Relaxed surfaces of MnNiZn (I4mm)

Miller indices refer to the conventional cell with roughly a = 3.0 Å, c = 8.2 Å. A slab's termination, or an adsorbate's site, needn't be the most stable one. Unless it was free, the lattice is the bulk crystal's, which may come from another functional.

A (001) slab (2 Mn, 2 Ni and 2 Zn atoms, net moment 8.7 μB), relaxed in RPBE with the first 3 atoms held:
6
Lattice="3.1003 0 0 0 3.1003 0 0 0 21.1125" pbc="T T F"
Zn 0 0 5.893
Ni 1.55 1.55 7.218
Mn 0 0 8.554
Zn 1.55 1.55 10.058
Ni 0 0 11.456
Mn 1.55 1.55 12.761

A (001) slab with C added as an adsorbate (1 C, 8 Mn, 8 Ni and 8 Zn atoms, net moment 32.8 μB), relaxed in RPBE with the first 12 atoms held:
25
Lattice="6.2006 0 0 0 6.2006 0 0 0 21.1125" pbc="T T F"
Zn 0 0 5.893
Zn 3.1 0 5.893
Zn 0 3.1 5.893
Zn 3.1 3.1 5.893
Ni 1.55 1.55 7.218
Ni 4.65 1.55 7.218
Ni 1.55 4.65 7.218
Ni 4.65 4.65 7.218
Mn 0 0 8.554
Mn 3.1 0 8.554
Mn 0 3.1 8.554
Mn 3.1 3.1 8.554
Zn 1.598 1.598 10.094
Zn 4.603 1.598 10.094
Zn 1.598 4.603 10.094
Zn 4.603 4.603 10.094
Ni 0 0 11.18
Ni 3.1 0 11.485
Ni 0 3.1 11.485
Ni 3.1 3.1 11.629
Mn 1.436 1.436 12.826
Mn 4.764 1.436 12.826
Mn 1.436 4.764 12.826
Mn 4.764 4.764 12.826
C 0 0 13.153

A (001) slab with O added as an adsorbate (8 Mn, 8 Ni, 1 O and 8 Zn atoms, net moment 34 μB), relaxed in RPBE with the first 12 atoms held:
25
Lattice="6.2006 0 0 0 6.2006 0 0 0 21.1125" pbc="T T F"
Zn 0 0 5.893
Zn 3.1 0 5.893
Zn 0 3.1 5.893
Zn 3.1 3.1 5.893
Ni 1.55 1.55 7.218
Ni 4.65 1.55 7.218
Ni 1.55 4.65 7.218
Ni 4.65 4.65 7.218
Mn 0 0 8.554
Mn 3.1 0 8.554
Mn 0 3.1 8.554
Mn 3.1 3.1 8.554
Zn 1.55 1.543 10.099
Zn 4.65 1.626 10.059
Zn 4.65 4.574 10.059
Zn 1.55 4.657 10.099
Ni 3.206 0 11.34
Ni 6.095 0 11.34
Ni 0.116 3.1 11.527
Ni 2.985 3.1 11.527
Mn 4.65 1.597 12.729
Mn 4.65 4.604 12.729
Mn 1.55 1.415 12.872
Mn 1.55 4.786 12.872
O 1.55 0 14.045
